Relaxed structures: P4/nmm BiOBr(001) on P-421m BaTe3(001)

4 cells of BiOBr(001) on 1 of BaTe3(001), with [010] along [100]; the film is strained by +1.5% and +1.5% in the plane and −1.7% along its normal. The learned potential PET-MAD placed the film on the substrate, for up to three pairs of terminations. DFT then relaxed up to 6 Å on each side of the interface, with the rest of the substrate held and the rest of the film rigid, and the same atoms of each slab alone.

The interface (10 Ba, 24 Bi, 24 Br, 24 O and 30 Te atoms), relaxed in r2SCAN+rVV10:
112
Lattice="7.9709 0 0 0 7.9709 0 0 0 60.48" pbc="T T F"
Te 6.367 2.402 7.123
Te 1.576 5.581 7.124
Te 7.957 3.99 8.774
Ba 7.967 0.017 9.209
Ba 3.975 4.002 9.209
Te 3.991 0.011 9.98
Te 2.314 1.675 11.473
Te 6.323 2.346 11.515
Te 1.638 5.632 11.514
Te 5.655 6.306 11.471
Te 0 3.985 13.139
Ba 0 0 13.676
Ba 3.985 3.985 13.676
Te 3.985 0 14.213
Te 2.385 1.601 15.873
Te 6.37 2.385 15.905
Te 1.601 5.586 15.905
Te 5.586 6.37 15.873
Te 0 3.985 17.565
Ba 0 0 18.102
Ba 3.985 3.985 18.102
Te 3.985 0 18.64
Te 2.385 1.601 20.3
Te 6.37 2.385 20.331
Te 1.601 5.586 20.331
Te 5.586 6.37 20.3
Te 0 3.985 21.991
Ba 0 0 22.529
Ba 3.985 3.985 22.529
Te 3.985 0 23.066
Te 2.367 1.616 24.689
Te 5.603 6.351 24.688
Te 6.326 2.339 24.801
Te 1.645 5.628 24.799
Te 0.003 3.981 26.313
Ba 3.985 3.982 27.027
Ba 7.968 7.965 27.027
Te 3.986 7.965 27.512
Te 2.322 1.658 29.025
Te 5.647 6.303 29.028
Br 7.965 0.003 31.845
Br 3.98 3.987 31.844
Br 7.966 3.988 31.757
Br 3.981 0.002 31.935
Bi 1.997 1.983 33.362
Bi 5.976 1.998 33.395
Bi 1.981 5.975 33.394
Bi 5.96 5.991 33.361
O 1.983 0.001 34.603
O 5.976 0.003 34.602
O 3.981 1.998 34.603
O 7.964 1.998 34.595
O 1.984 3.989 34.595
O 5.976 3.987 34.594
O 3.979 5.975 34.602
O 7.965 5.976 34.594
Bi 3.979 0.002 35.816
Bi 7.965 0.002 35.814
Bi 3.98 3.987 35.815
Bi 7.965 3.987 35.812
Br 1.987 1.994 37.335
Br 5.972 1.994 37.335
Br 1.987 5.98 37.335
Br 5.972 5.98 37.335
Br 3.98 0.003 39.859
Br 7.966 0.003 39.859
Br 3.98 3.988 39.859
Br 7.966 3.988 39.859
Bi 1.987 1.996 41.376
Bi 5.973 1.996 41.376
Bi 1.987 5.981 41.376
Bi 5.973 5.981 41.376
O 1.987 0.002 42.601
O 5.972 0.002 42.601
O 3.98 1.994 42.601
O 7.966 1.994 42.601
O 1.987 3.988 42.601
O 5.972 3.988 42.601
O 3.98 5.979 42.601
O 7.966 5.979 42.601
Bi 3.979 0.001 43.826
Bi 7.964 0.001 43.826
Bi 3.979 3.986 43.826
Bi 7.964 3.986 43.826
Br 1.987 1.994 45.341
Br 5.972 1.994 45.341
Br 1.987 5.98 45.341
Br 5.972 5.98 45.341
Br 3.98 0.003 47.866
Br 7.966 0.003 47.866
Br 3.98 3.988 47.866
Br 7.966 3.988 47.866
Bi 1.982 1.998 49.379
Bi 5.968 1.998 49.379
Bi 1.982 5.984 49.379
Bi 5.968 5.984 49.379
O 1.984 0.004 50.6
O 5.969 0.004 50.6
O 3.977 2.001 50.6
O 7.962 2.001 50.6
O 1.984 3.99 50.6
O 5.969 3.99 50.6
O 3.977 5.986 50.6
O 7.962 5.986 50.6
Bi 3.972 0.002 51.816
Bi 7.957 0.002 51.816
Bi 3.972 3.987 51.816
Bi 7.957 3.987 51.816
Br 1.987 2.001 53.376
Br 5.973 2.001 53.376
Br 1.987 5.986 53.376
Br 5.973 5.986 53.376

The strained slab of P4/nmm BiOBr(001) alone (24 Bi, 24 Br and 24 O atoms), relaxed in r2SCAN+rVV10:
72
Lattice="7.9709 0 0 0 7.9709 0 0 0 34.56" pbc="T T F"
Br 3.984 0.006 6.505
Br 7.968 0.006 6.507
Br -0.001 3.991 6.507
Br 3.984 3.99 6.503
Bi 1.989 1.993 8.066
Bi 5.975 1.991 8.067
Bi 1.99 5.976 8.066
Bi 5.974 5.977 8.066
O 1.991 0.003 9.283
O 5.978 0.003 9.283
O 0.001 1.995 9.284
O 3.985 1.994 9.282
O 1.992 3.989 9.284
O 5.978 3.988 9.282
O 0 5.979 9.284
O 3.985 5.979 9.284
Bi 0.003 0.003 10.505
Bi 3.987 0.004 10.504
Bi 0 3.989 10.505
Bi 3.985 3.989 10.504
Br 1.992 1.993 12.017
Br 5.977 1.993 12.017
Br 1.992 5.978 12.017
Br 5.977 5.978 12.017
Br 0 0.001 14.541
Br 3.985 0.001 14.541
Br 0 3.987 14.541
Br 3.985 3.987 14.541
Bi 1.992 1.994 16.058
Bi 5.978 1.994 16.058
Bi 1.992 5.98 16.058
Bi 5.978 5.98 16.058
O 1.992 0.001 17.283
O 5.977 0.001 17.283
O 0 1.993 17.283
O 3.985 1.993 17.283
O 1.992 3.986 17.283
O 5.977 3.986 17.283
O 0 5.978 17.283
O 3.985 5.978 17.283
Bi 3.984 -0.001 18.508
Bi 7.969 -0.001 18.508
Bi 3.984 3.985 18.508
Bi 7.969 3.985 18.508
Br 1.992 1.993 20.023
Br 5.977 1.993 20.023
Br 1.992 5.978 20.023
Br 5.977 5.978 20.023
Br 0 0.001 22.548
Br 3.985 0.001 22.548
Br 0 3.987 22.548
Br 3.985 3.987 22.548
Bi 1.987 1.997 24.061
Bi 5.973 1.997 24.061
Bi 1.987 5.982 24.061
Bi 5.973 5.982 24.061
O 1.989 0.003 25.282
O 5.974 0.003 25.282
O 3.982 2 25.282
O 7.967 2 25.282
O 1.989 3.988 25.282
O 5.974 3.988 25.282
O 3.982 5.985 25.282
O 7.967 5.985 25.282
Bi 3.977 0 26.498
Bi 7.962 0 26.498
Bi 3.977 3.986 26.498
Bi 7.962 3.986 26.498
Br 1.992 1.999 28.058
Br 5.978 1.999 28.058
Br 1.992 5.985 28.058
Br 5.978 5.985 28.058
